Relaxed structures: Ca2LaNbO6

In Ca2LaNbO6, one O atom in 24 (site 6 of 6) was replaced by P, Cl or Se. All runs used one cell of 40 atoms, in which the atoms and the lattice relaxed.

Ca2LaNbO6 (Pc), relaxed in HSE06:
{"group": "Pc", "cell": {"a": 5.646, "b": 5.894, "c": 9.919, "beta": 124.6}, "sites": [["Ca", "2a", 0.2243, 0.2466, 0.7447], ["Ca", "2a", 0.9959, 0.1963, 0.9995], ["La", "2a", 0.4554, 0.3044, 0.4894], ["Nb", "2a", 0.7225, 0.2472, 0.2426], ["O", "2a", 0.0627, 0.0696, 0.2977], ["O", "2a", 0.3881, 0.4283, 0.1928], ["O", "2a", 0.4792, 0.0304, 0.674], ["O", "2a", 0.6128, 0.2997, 0.0164], ["O", "2a", 0.8388, 0.1943, 0.4724], ["O", "2a", 0.9675, 0.4728, 0.8136]]}

Ca2LaNbO6 (Pc), relaxed in PBEsol:
{"group": "Pc", "cell": {"a": 5.62, "b": 5.876, "c": 9.86, "beta": 124.61}, "sites": [["Ca", "2a", 0.2242, 0.2468, 0.7449], ["Ca", "2a", 0.9975, 0.1952, 0.0004], ["La", "2a", 0.4553, 0.3061, 0.4897], ["Nb", "2a", 0.7225, 0.247, 0.2427], ["O", "2a", 0.0655, 0.0694, 0.298], ["O", "2a", 0.3848, 0.4293, 0.1917], ["O", "2a", 0.4756, 0.0311, 0.6727], ["O", "2a", 0.6138, 0.3, 0.0147], ["O", "2a", 0.8397, 0.1934, 0.474], ["O", "2a", 0.9681, 0.4701, 0.8144]]}

Ca2LaNbO6 (Pc), relaxed in r2SCAN+rVV10:
{"group": "Pc", "cell": {"a": 5.642, "b": 5.887, "c": 9.886, "beta": 124.67}, "sites": [["Ca", "2a", 0.2245, 0.2481, 0.7449], ["Ca", "2a", 0.9958, 0.1936, 0.9987], ["La", "2a", 0.4576, 0.3038, 0.4904], ["Nb", "2a", 0.7225, 0.2474, 0.2425], ["O", "2a", 0.0639, 0.0677, 0.2981], ["O", "2a", 0.3843, 0.4273, 0.1918], ["O", "2a", 0.4784, 0.0318, 0.6755], ["O", "2a", 0.6129, 0.2971, 0.0146], ["O", "2a", 0.8429, 0.1954, 0.4745], ["O", "2a", 0.9642, 0.4693, 0.8121]]}

P substituting for O (site 6 of 6) in Ca2LaNbO6 (Pc), 1 in 24, spin-polarized, relaxed in HSE06:
40
Lattice="5.7013 6.0662 0.0495 -5.6045 5.9743 0.0364 -5.6185 0.0135 8.2458" pbc="T T T"
La -2.704 4.226 0.043
La 3.068 4.165 0.194
O 0.739 10.825 0.309
O 0.961 5.213 0.424
P -0.554 2.626 1.442
O -1.501 5.563 1.739
O -0.802 8.821 1.666
O -1.544 11.425 1.924
Ca 2.878 7.406 2.116
Ca -2.696 7.484 2.146
Nb -5.513 4.507 2.207
Nb 0.186 4.826 2.263
O -3.945 3.352 2.557
O -3.891 9.478 2.588
O -4.466 6.043 2.774
O 1.213 6.257 3.017
O -0.519 4.32 4.046
O -6.101 4.211 4.083
Ca -2.801 4.805 4.096
Ca -2.641 10.851 4.21
La -5.386 7.893 4.262
La 0.193 7.988 4.335
O -2.038 1.179 4.372
O -2.075 7.183 4.387
O -3.66 3.172 5.704
O -3.616 9.221 5.709
O -4.292 0.446 5.871
O -4.284 6.498 5.892
Nb -8.247 7.502 6.242
Ca -5.47 10.531 6.22
Nb -2.644 7.526 6.276
Ca -5.435 4.565 6.368
O -6.679 2.507 6.451
O -6.635 8.588 6.607
O -7.286 5.824 6.852
O -1.675 5.888 6.895
Ca -5.445 0.978 7.797
O -8.824 7.788 8.135
O -3.255 7.98 8.123
Ca -5.517 7.353 8.194

P substituting for O (site 6 of 6) in Ca2LaNbO6 (Pc), 1 in 24, spin-polarized, relaxed in PBEsol:
40
Lattice="5.6659 6.0383 0.0476 -5.5814 5.9577 0.0349 -5.5897 0.017 8.1881" pbc="T T T"
La -2.695 4.195 0.034
La 3.038 4.136 0.188
O 0.718 10.772 0.291
O 0.959 5.214 0.404
P -0.525 2.624 1.419
O -1.528 5.548 1.707
O -0.811 8.774 1.659
O -1.566 11.386 1.908
Ca 2.87 7.385 2.099
Ca -2.696 7.459 2.128
Nb -5.493 4.495 2.193
Nb 0.16 4.82 2.242
O -3.919 3.335 2.554
O -3.882 9.431 2.571
O -4.442 6.038 2.759
O 1.228 6.227 3.008
O -0.544 4.308 4.026
O -6.083 4.207 4.077
Ca -2.806 4.795 4.077
La -5.358 7.878 4.228
Ca -2.643 10.824 4.177
O -2.02 1.179 4.314
O -2.063 7.153 4.339
La 0.193 7.964 4.297
O -3.646 3.178 5.66
O -3.602 9.202 5.669
O -4.279 0.438 5.816
O -4.281 6.469 5.838
Nb -8.208 7.476 6.192
Nb -2.632 7.493 6.23
Ca -5.452 10.496 6.174
Ca -5.409 4.547 6.338
O -6.628 2.503 6.42
O -6.595 8.568 6.564
O -7.247 5.803 6.802
O -1.667 5.85 6.849
Ca -5.412 0.967 7.744
Ca -5.498 7.333 8.138
O -8.797 7.762 8.086
O -3.25 7.947 8.083

P substituting for O (site 6 of 6) in Ca2LaNbO6 (Pc), 1 in 24, spin-polarized, relaxed in r2SCAN:
40
Lattice="5.7088 6.07 0.0487 -5.6188 5.9845 0.0344 -5.6285 0.0148 8.2387" pbc="T T T"
La -2.726 4.244 0.04
La 3.074 4.165 0.186
O 0.71 10.823 0.292
O 0.976 5.219 0.407
P -0.559 2.638 1.425
O -1.49 5.606 1.704
O -0.796 8.815 1.691
O -1.559 11.444 1.925
Ca 2.881 7.421 2.109
Ca -2.707 7.502 2.146
Nb -5.526 4.515 2.208
Nb 0.182 4.832 2.259
O -3.931 3.372 2.554
O -3.887 9.495 2.594
O -4.467 6.067 2.756
O 1.229 6.263 3.015
O -0.542 4.337 4.042
O -6.107 4.234 4.097
Ca -2.827 4.834 4.123
La -5.398 7.896 4.25
Ca -2.652 10.878 4.208
O -2.047 1.185 4.349
La 0.18 7.992 4.32
O -2.089 7.193 4.369
O -3.664 3.186 5.711
O -3.626 9.24 5.705
O -4.299 0.429 5.859
O -4.292 6.483 5.866
Nb -8.267 7.51 6.231
Ca -5.488 10.537 6.21
Nb -2.659 7.536 6.275
O -6.685 2.505 6.449
Ca -5.445 4.559 6.382
O -6.645 8.596 6.61
O -7.29 5.829 6.834
O -1.675 5.885 6.878
Ca -5.457 0.968 7.789
O -8.854 7.778 8.135
O -3.283 7.982 8.123
Ca -5.554 7.343 8.206

P substituting for O (site 6 of 6) in Ca2LaNbO6 (Pc), 1 in 24, spin-polarized, relaxed in r2SCAN+rVV10:
40
Lattice="5.6895 6.0482 0.0487 -5.6067 5.9695 0.0346 -5.6131 0.0184 8.2031" pbc="T T T"
La -2.729 4.239 0.041
La 3.066 4.145 0.179
O 0.686 10.776 0.283
O 0.985 5.208 0.4
P -0.555 2.635 1.404
O -1.477 5.611 1.673
O -0.794 8.781 1.704
O -1.564 11.413 1.918
Ca 2.87 7.401 2.097
Ca -2.704 7.484 2.14
Nb -5.515 4.507 2.202
Nb 0.178 4.821 2.25
O -3.912 3.372 2.544
O -3.881 9.468 2.589
O -4.454 6.06 2.733
O 1.228 6.246 3.007
O -0.558 4.327 4.022
O -6.085 4.237 4.091
Ca -2.834 4.83 4.127
La -5.385 7.872 4.226
Ca -2.648 10.852 4.199
O -2.045 1.191 4.319
O -2.088 7.174 4.345
La 0.173 7.969 4.297
O -3.655 3.183 5.699
O -3.623 9.217 5.68
O -4.287 0.42 5.828
O -4.282 6.454 5.83
Nb -8.247 7.489 6.202
Ca -5.481 10.504 6.179
Nb -2.66 7.515 6.252
O -6.667 2.499 6.423
Ca -5.431 4.541 6.372
O -6.628 8.572 6.588
O -7.272 5.809 6.792
O -1.675 5.86 6.843
Ca -5.443 0.958 7.755
O -8.834 7.743 8.105
O -3.287 7.959 8.092
Ca -5.555 7.32 8.188

Cl substituting for O (site 6 of 6) in Ca2LaNbO6 (Pc), 1 in 24, spin-polarized, relaxed in HSE06:
40
Lattice="5.759 6.0543 0.0781 -5.6238 5.9252 0.0355 -5.636 0.0134 8.1931" pbc="T T T"
La -2.784 4.2 0.062
La 3.196 4.135 0.195
O 0.774 10.756 0.223
O 0.919 5 0.418
Cl -0.683 2.545 1.429
O -0.812 8.739 1.634
O -1.448 5.435 1.754
O -1.548 11.399 1.941
Ca -2.635 7.407 2.133
Nb -5.543 4.473 2.18
Ca 2.886 7.4 2.166
Nb 0.327 4.78 2.285
O -3.85 3.403 2.444
O -3.841 9.45 2.642
O -4.426 6.104 2.775
O 1.147 6.283 2.972
O -0.506 4.134 3.952
Ca -2.766 4.759 3.994
O -6.105 4.283 4.159
O -2.033 1.206 4.321
La -5.329 7.723 4.255
La 0.19 8.08 4.321
Ca -2.55 10.813 4.271
O -2.047 7.17 4.412
O -3.667 3.184 5.626
O -3.569 9.193 5.734
O -4.327 0.481 5.796
O -4.295 6.514 5.984
Ca -5.459 10.474 6.134
Nb -8.29 7.472 6.194
Nb -2.602 7.503 6.298
Ca -5.436 4.553 6.357
O -6.707 2.517 6.508
O -6.688 8.562 6.616
O -7.334 5.806 6.8
O -1.622 5.872 6.865
Ca -5.436 0.962 7.786
Ca -5.504 7.301 8.14
O -8.912 7.754 8.084
O -3.229 7.899 8.148

Cl substituting for O (site 6 of 6) in Ca2LaNbO6 (Pc), 1 in 24, spin-polarized, relaxed in PBEsol:
40
Lattice="5.7136 6.02 0.0786 -5.6047 5.9158 0.0323 -5.6014 0.0243 8.1217" pbc="T T T"
La -2.785 4.187 0.06
La 3.166 4.109 0.175
O 0.71 10.709 0.232
O 0.917 4.981 0.397
Cl -0.688 2.55 1.408
O -1.459 5.429 1.734
O -0.79 8.706 1.667
O -1.573 11.365 1.908
Ca -2.63 7.389 2.11
Ca 2.858 7.367 2.145
Nb -5.526 4.465 2.165
Nb 0.319 4.753 2.266
O -3.829 3.389 2.438
O -3.826 9.4 2.626
O -4.426 6.081 2.699
O 1.163 6.24 2.99
O -0.534 4.101 3.93
Ca -2.754 4.754 3.965
O -6.08 4.315 4.11
La -5.309 7.719 4.215
Ca -2.573 10.794 4.229
O -2.012 1.2 4.261
O -2.064 7.142 4.344
La 0.182 8.05 4.265
O -3.646 3.199 5.573
O -4.313 0.477 5.749
O -3.568 9.19 5.684
O -4.31 6.497 5.932
Ca 0.156 4.534 6.045
Nb -8.254 7.46 6.136
Nb -2.599 7.485 6.239
Ca -5.414 4.538 6.3
O -6.652 2.534 6.449
O -6.645 8.553 6.571
O -7.289 5.795 6.751
O -1.62 5.844 6.799
Ca -5.408 0.971 7.723
O -8.882 7.746 8.034
Ca -5.486 7.26 8.055
O -3.243 7.882 8.097

Cl substituting for O (site 6 of 6) in Ca2LaNbO6 (Pc), 1 in 24, spin-polarized, relaxed in r2SCAN:
40
Lattice="5.7616 6.0498 0.0838 -5.6436 5.9373 0.0375 -5.6446 0.0271 8.1804" pbc="T T T"
La -2.809 4.219 0.07
La 3.194 4.141 0.186
O 0.73 10.741 0.231
O 0.922 5.007 0.412
Cl -0.688 2.555 1.415
O -1.447 5.472 1.749
O -0.804 8.739 1.672
O -1.575 11.415 1.937
Ca -2.653 7.427 2.135
Nb -5.561 4.478 2.192
Ca 2.884 7.406 2.164
Nb 0.324 4.782 2.289
O -3.838 3.416 2.45
O -4.442 6.107 2.74
O -3.854 9.453 2.65
O 1.169 6.273 2.998
O -0.528 4.131 3.954
Ca -2.773 4.785 4.012
O -6.127 4.342 4.16
O -2.047 1.216 4.3
La -5.357 7.726 4.25
La 0.183 8.1 4.291
Ca -2.586 10.846 4.269
O -2.071 7.182 4.391
O -3.67 3.211 5.63
O -3.585 9.221 5.732
O -4.332 0.474 5.792
O -4.313 6.511 5.969
Ca -5.483 10.486 6.127
Nb -8.319 7.491 6.189
Nb -2.616 7.522 6.29
Ca -5.454 4.555 6.361
O -6.712 2.534 6.497
O -6.699 8.578 6.617
O -7.338 5.826 6.796
O -1.624 5.876 6.842
Ca -5.455 0.962 7.777
Ca -5.536 7.295 8.136
O -8.946 7.763 8.089
O -3.259 7.907 8.146

Cl substituting for O (site 6 of 6) in Ca2LaNbO6 (Pc), 1 in 24, spin-polarized, relaxed in r2SCAN+rVV10:
40
Lattice="5.743 6.0277 0.0845 -5.6297 5.9196 0.0377 -5.628 0.0299 8.1445" pbc="T T T"
La -2.804 4.211 0.07
La 3.185 4.125 0.179
O 0.711 10.69 0.225
O 0.928 4.991 0.407
Cl -0.688 2.553 1.403
O -1.434 5.473 1.723
O -0.795 8.703 1.681
O -1.577 11.382 1.927
Ca -2.647 7.408 2.128
Nb -5.547 4.465 2.183
Ca 2.872 7.383 2.154
Nb 0.321 4.767 2.281
O -3.818 3.412 2.443
O -3.843 9.42 2.645
O -4.429 6.095 2.711
O 1.169 6.252 2.996
O -0.542 4.116 3.934
Ca -2.776 4.784 4.016
O -6.106 4.349 4.148
La -5.348 7.697 4.228
O -2.046 1.217 4.274
La 0.181 8.078 4.268
Ca -2.583 10.815 4.254
O -2.065 7.161 4.366
O -3.657 3.21 5.616
O -3.579 9.193 5.704
O -4.32 0.468 5.766
O -4.297 6.477 5.933
Ca -5.472 10.451 6.095
Nb -8.298 7.468 6.162
Ca -5.439 4.536 6.343
Nb -2.613 7.5 6.264
O -6.692 2.53 6.474
O -6.678 8.549 6.592
O -7.313 5.808 6.762
O -1.619 5.852 6.804
Ca -5.444 0.953 7.751
Ca -5.532 7.264 8.113
O -8.926 7.733 8.06
O -3.26 7.879 8.113

Se substituting for O (site 6 of 6) in Ca2LaNbO6 (Pc), 1 in 24, relaxed in PBEsol:
40
Lattice="5.727 6.0538 0.052 -5.5937 5.9263 0.0362 -5.6242 -0.0025 8.1787" pbc="T T T"
La -2.697 4.225 0.071
La 3.131 4.15 0.203
O 0.76 10.763 0.288
O 0.989 5.13 0.389
Se -0.662 2.576 1.415
O -1.412 5.578 1.673
O -0.768 8.785 1.669
O -1.493 11.419 1.895
Ca 2.823 7.385 2.08
Nb -5.5 4.487 2.188
Ca -2.66 7.456 2.152
Nb 0.301 4.785 2.254
O -3.934 3.338 2.56
O -3.712 9.544 2.589
O -4.42 6.03 2.729
O 1.181 6.276 3.018
O -0.505 4.224 3.983
O -6.093 4.216 4.078
Ca -2.782 4.784 4.068
La -5.384 7.781 4.234
Ca -2.585 10.814 4.224
O -2.045 1.167 4.304
O -2.035 7.124 4.348
La 0.175 7.977 4.323
O -3.609 9.146 5.623
O -3.661 3.157 5.652
O -4.302 0.417 5.813
O -4.255 6.401 5.805
Nb -8.246 7.443 6.183
Ca -5.439 10.439 6.154
Ca -5.414 4.516 6.339
Nb -2.651 7.478 6.252
O -6.699 2.487 6.432
O -6.609 8.511 6.557
O -7.271 5.75 6.779
O -1.634 5.842 6.851
Ca -5.433 0.943 7.736
O -8.809 7.709 8.086
O -3.335 7.913 8.054
Ca -5.585 7.249 8.174

Se substituting for O (site 6 of 6) in Ca2LaNbO6 (Pc), 1 in 24, relaxed in r2SCAN:
40
Lattice="5.7632 6.086 0.0539 -5.6301 5.9588 0.0355 -5.6585 -0.0016 8.23" pbc="T T T"
La -2.726 4.261 0.063
La 3.156 4.174 0.198
O 0.75 10.819 0.293
O 0.999 5.152 0.399
Se -0.676 2.6 1.417
O -1.401 5.62 1.685
O -0.77 8.829 1.693
O -1.501 11.47 1.919
Ca 2.839 7.423 2.09
Nb -5.537 4.51 2.203
Ca -2.677 7.496 2.164
Nb 0.307 4.811 2.27
O -3.963 3.362 2.571
O -3.748 9.588 2.617
O -4.448 6.052 2.736
O 1.191 6.302 3.033
O -0.504 4.257 4.005
O -6.122 4.242 4.099
Ca -2.797 4.811 4.1
Ca -2.601 10.875 4.248
O -2.064 1.182 4.341
La -5.414 7.821 4.254
La 0.17 8.013 4.343
O -2.065 7.169 4.377
O -3.679 3.171 5.702
O -3.629 9.2 5.673
O -4.278 6.44 5.846
O -4.316 0.414 5.855
Nb -8.297 7.485 6.22
Ca -5.475 10.497 6.192
Nb -2.669 7.524 6.294
Ca -5.448 4.539 6.379
O -6.744 2.497 6.462
O -6.659 8.558 6.603
O -7.309 5.795 6.818
O -1.646 5.883 6.885
Ca -5.466 0.951 7.781
O -8.858 7.736 8.133
O -3.355 7.951 8.096
Ca -5.622 7.278 8.225

Se substituting for O (site 6 of 6) in Ca2LaNbO6 (Pc), 1 in 24, relaxed in r2SCAN+rVV10:
40
Lattice="5.7433 6.0598 0.0549 -5.617 5.9392 0.0355 -5.6414 0.0025 8.1882" pbc="T T T"
La -2.727 4.254 0.06
La 3.15 4.151 0.19
O 0.726 10.767 0.285
O 1.006 5.138 0.394
Se -0.676 2.593 1.399
O -1.399 5.609 1.672
O -0.767 8.787 1.7
O -1.508 11.434 1.913
Ca 2.826 7.396 2.079
Nb -5.524 4.497 2.194
Ca -2.674 7.473 2.154
Nb 0.303 4.791 2.259
O -3.945 3.354 2.559
O -3.74 9.548 2.612
O -4.434 6.041 2.712
O 1.193 6.274 3.022
O -0.52 4.241 3.989
O -6.103 4.241 4.089
Ca -2.797 4.8 4.088
La -5.397 7.795 4.227
Ca -2.599 10.84 4.233
O -2.059 1.184 4.304
La 0.162 7.982 4.317
O -2.067 7.143 4.353
O -3.618 9.174 5.649
O -3.668 3.167 5.681
O -4.301 0.409 5.819
O -4.273 6.414 5.818
Nb -8.274 7.46 6.185
Ca -5.463 10.46 6.159
Nb -2.668 7.497 6.268
O -6.724 2.491 6.434
Ca -5.432 4.518 6.357
O -6.64 8.533 6.574
O -7.281 5.773 6.773
O -1.639 5.858 6.845
Ca -5.448 0.946 7.743
O -8.841 7.704 8.097
O -3.359 7.924 8.065
Ca -5.616 7.249 8.189
